Relaxed structures: Fm-3m HgF2(110) on I-42d CuInSe2(110)

2 cells of HgF2(110) on 1 of CuInSe2(110), with [1-12] along [1-11]; the film is strained by +4.8% and +4.4% in the plane and −5.6% along its normal. The learned potential PET-MAD placed the film on the substrate, for up to three pairs of terminations. DFT then relaxed up to 6 Å on each side of the interface, with the rest of the substrate held and the rest of the film rigid, and the same atoms of each slab alone.

The interface (11 Cu, 48 F, 24 Hg, 11 In and 22 Se atoms), relaxed in r2SCAN+rVV10:
116
Lattice="7.1032 0 0 -2.3901 6.689 0 0 0 57.6" pbc="T T F"
Se 2.552 0.927 7.182
Se 4.715 4.078 7.348
Cu 2.667 3.074 8.07
In -1.908 6.515 8.053
Cu 3.309 0.126 9.291
Se 1.193 4.343 9.394
In 5.916 3.265 9.495
Se 5.732 0.689 9.626
Se 2.285 0.762 11.394
In 2.359 3.377 11.518
Cu 4.705 6.684 11.501
Se 4.801 4.273 11.652
Se 5.988 0.937 13.442
In 3.552 0 13.566
Cu -1.195 3.345 13.566
Se 1.099 4.08 13.69
Se 4.65 4.08 15.488
In 0 0 15.612
Cu 2.357 3.345 15.612
Se 2.436 0.937 15.735
Se 1.241 4.282 17.534
Cu 3.552 0 17.657
In -1.195 3.345 17.657
Se 5.845 0.735 17.781
Se 2.294 0.735 19.579
Cu 0 0 19.703
In 2.357 3.345 19.703
Se 4.793 4.282 19.827
Se 5.988 0.937 21.625
In 3.552 0 21.749
Cu -1.195 3.345 21.749
Se 1.099 4.08 21.872
Se 4.628 4.101 23.634
In 7.072 0.023 23.842
Cu 2.34 3.367 23.811
Se 2.421 0.96 23.889
Se 1.242 4.288 25.724
Cu 3.569 0.009 25.764
In -1.173 3.35 25.763
Se 5.838 0.762 26.047
Se 2.226 0.73 27.622
Se 4.623 4.472 27.741
In 2.276 3.293 27.986
Cu -0.051 0.265 28.212
F 0.885 4.271 29.143
F 5.683 1.061 29.44
Hg 3.283 0.166 29.809
Hg 5.609 3.539 29.849
F 3.032 2.859 29.937
F -1.663 6.203 30.067
F -0.299 2.837 31.503
F 1.953 5.992 31.465
Hg 6.736 0.263 31.74
F 2.118 1.107 31.804
Hg 2.055 3.542 31.844
F 4.378 4.331 31.797
F 5.556 1.08 33.389
F 0.798 4.453 33.494
Hg 3.143 0.261 33.619
Hg 5.525 3.647 33.623
F -1.579 6.116 33.636
F 3.22 2.744 33.699
Hg 6.679 0.299 35.431
F 1.95 1.132 35.43
F -0.438 2.814 35.431
Hg 1.932 3.644 35.431
F 4.307 4.477 35.43
F 1.919 6.158 35.431
Hg 3.127 0.299 37.28
F 5.502 1.132 37.279
F 3.113 2.814 37.281
Hg 5.484 3.644 37.28
F 0.755 4.477 37.279
F -1.633 6.158 37.281
Hg 6.679 0.299 39.129
F 1.95 1.132 39.129
F -0.438 2.814 39.13
Hg 1.932 3.644 39.129
F 4.307 4.477 39.129
F 1.919 6.158 39.13
Hg 3.127 0.299 40.979
F 5.502 1.132 40.978
F 3.113 2.814 40.979
Hg 5.484 3.644 40.979
F 0.755 4.477 40.978
F -1.633 6.158 40.979
Hg 6.679 0.299 42.828
F 1.95 1.132 42.827
F -0.438 2.814 42.829
Hg 1.932 3.644 42.828
F 4.307 4.477 42.827
F 1.919 6.158 42.829
Hg 3.127 0.299 44.677
F 5.502 1.132 44.677
F 3.113 2.814 44.678
Hg 5.484 3.644 44.677
F 0.755 4.477 44.677
F -1.633 6.158 44.678
Hg 6.678 0.284 46.523
F 1.845 1.061 46.511
F -0.358 2.906 46.512
Hg 1.931 3.628 46.523
F 4.201 4.406 46.511
F 1.998 6.25 46.512
Hg 3.135 0.278 48.446
F 5.61 1.38 48.354
F 3.078 2.511 48.357
Hg 5.492 3.622 48.446
F 0.864 4.724 48.354
F -1.669 5.856 48.357
Hg 6.707 0.272 50.262
Hg 1.96 3.617 50.262
F 1.588 0.795 50.37
F -0.023 3.1 50.379
F 3.945 4.139 50.37
F 2.333 6.445 50.379

The strained slab of Fm-3m HgF2(110) alone (48 F and 24 Hg atoms), relaxed in r2SCAN+rVV10:
72
Lattice="7.1032 0 0 -2.3901 6.689 0 0 0 34.56" pbc="T T F"
F 5.645 1.62 7.004
F 2.941 2.354 7.01
F 0.894 4.968 7.002
F -1.798 5.698 7.007
Hg 3.112 0.315 7.119
Hg 5.465 3.659 7.118
Hg 6.657 0.313 8.92
Hg 1.909 3.658 8.919
F 1.696 0.993 8.987
F -0.236 2.995 8.992
F 4.053 4.338 8.985
F 2.122 6.337 8.986
Hg 3.102 0.32 10.82
F 5.531 1.266 10.815
F 3.049 2.715 10.816
Hg 5.458 3.661 10.819
F 0.783 4.612 10.819
F -1.695 6.055 10.811
Hg 6.655 0.321 12.654
F 1.926 1.154 12.653
F -0.462 2.835 12.655
Hg 1.908 3.665 12.654
F 4.283 4.498 12.653
F 1.895 6.18 12.655
Hg 3.103 0.321 14.503
F 5.478 1.154 14.503
F 3.09 2.835 14.504
Hg 5.46 3.665 14.503
F 0.731 4.498 14.503
F -1.657 6.18 14.504
Hg 6.655 0.321 16.353
F 1.926 1.154 16.352
F -0.462 2.835 16.353
Hg 1.908 3.665 16.353
F 4.283 4.498 16.352
F 1.895 6.18 16.353
Hg 3.103 0.321 18.202
F 5.478 1.154 18.201
F 3.09 2.835 18.203
Hg 5.46 3.665 18.202
F 0.731 4.498 18.201
F -1.657 6.18 18.203
Hg 6.655 0.321 20.051
F 1.926 1.154 20.051
F -0.462 2.835 20.052
Hg 1.908 3.665 20.051
F 4.283 4.498 20.051
F 1.895 6.18 20.052
Hg 3.103 0.321 21.901
F 5.478 1.154 21.9
F 3.09 2.835 21.901
Hg 5.46 3.665 21.901
F 0.731 4.498 21.9
F -1.657 6.18 21.901
Hg 6.653 0.305 23.746
F 1.821 1.083 23.735
F -0.382 2.927 23.735
Hg 1.907 3.65 23.746
F 4.177 4.427 23.735
F 1.974 6.271 23.735
F 5.586 1.401 25.577
F 3.054 2.532 25.581
F 0.84 4.746 25.577
F -1.693 5.877 25.581
Hg 3.111 0.299 25.67
Hg 5.468 3.644 25.67
Hg 6.683 0.293 27.485
Hg 1.936 3.638 27.485
F 1.564 0.816 27.594
F -0.047 3.122 27.602
F 3.921 4.161 27.594
F 2.309 6.466 27.602
